Relaxed surfaces of TiTaSi2 (P21/m)

Miller indices refer to the conventional cell with roughly a = 6.6 Å, b = 3.6 Å, c = 5.0 Å, beta = 90.3°. A slab's termination, or an adsorbate's site, needn't be the most stable one. Unless it was free, the lattice is the bulk crystal's, which may come from another functional.

A (210) slab (12 Si, 6 Ta and 6 Ti atoms), relaxed in RPBE:
24
Lattice="5.0426 0 0 -0.0174 9.9256 0 0 0 20.6501" pbc="T T F"
Si 4.238 4.408 7.363
Si 3.262 9.382 7.362
Ti 4.39 6.944 7.766
Ta 3.075 2.005 7.877
Si 0.606 2.58 7.923
Si 1.807 7.572 7.984
Ti 0.669 0.006 8.169
Ta 1.81 4.939 8.21
Si 3.183 6.597 9.891
Si 4.395 1.67 9.953
Ti 4.401 4.259 10.119
Ta 3.121 9.208 10.147
Ta 1.887 2.22 10.503
Ti 0.607 7.17 10.531
Si 0.612 9.759 10.697
Si 1.825 4.832 10.759
Ta 3.198 6.489 12.44
Ti 4.356 1.497 12.481
Si 3.2 3.856 12.666
Si 4.401 8.849 12.727
Ta 1.933 9.424 12.773
Ti 0.618 4.484 12.884
Si 1.746 2.047 13.288
Si 0.77 7.021 13.287

A (210) slab with N added as an adsorbate (1 N, 12 Si, 6 Ta and 6 Ti atoms), relaxed in RPBE with the first 12 atoms held:
25
Lattice="5.0426 0 0 -0.0174 9.9256 0 0 0 20.6501" pbc="T T F"
Si 4.238 4.408 6.113
Si 3.262 9.382 6.112
Ti 4.39 6.944 6.516
Ta 3.075 2.005 6.627
Si 0.606 2.58 6.673
Si 1.807 7.572 6.734
Ti 0.669 0.006 6.919
Ta 1.81 4.939 6.96
Si 3.183 6.597 8.641
Si 4.395 1.67 8.703
Ti 4.401 4.259 8.869
Ta 3.121 9.208 8.897
Ta 1.885 2.24 9.26
Ti 0.605 7.192 9.269
Si 0.633 9.769 9.444
Si 1.811 4.85 9.52
Ti 4.366 1.485 11.229
Si 3.143 3.75 11.295
Ta 3.312 6.439 11.26
Si 4.434 8.855 11.403
Ta 1.961 9.438 11.541
Ti 0.57 4.477 11.705
Si 1.736 2.011 12.097
Si 0.963 7.116 12.144
N 4.761 5.963 12.661

A (210) slab with N added as an adsorbate (1 N, 12 Si, 6 Ta and 6 Ti atoms), relaxed in RPBE with the first 12 atoms held:
25
Lattice="5.0426 0 0 -0.0174 9.9256 0 0 0 20.6501" pbc="T T F"
Si 4.238 4.408 6.113
Si 3.262 9.382 6.112
Ti 4.39 6.944 6.516
Ta 3.075 2.005 6.627
Si 0.606 2.58 6.673
Si 1.807 7.572 6.734
Ti 0.669 0.006 6.919
Ta 1.81 4.939 6.96
Si 3.183 6.597 8.641
Si 4.395 1.67 8.703
Ti 4.401 4.259 8.869
Ta 3.121 9.208 8.897
Ta 1.892 2.23 9.231
Ti 0.6 7.183 9.283
Si 0.628 9.77 9.45
Si 1.784 4.861 9.515
Si 3.177 3.919 11.247
Ta 3.208 6.55 11.175
Ti 4.479 1.623 11.32
Si 4.448 8.896 11.492
Ta 1.981 9.389 11.512
Ti 0.596 4.425 11.746
Si 0.787 7.031 12.04
Si 1.941 1.976 12.12
N 0.459 2.755 12.681
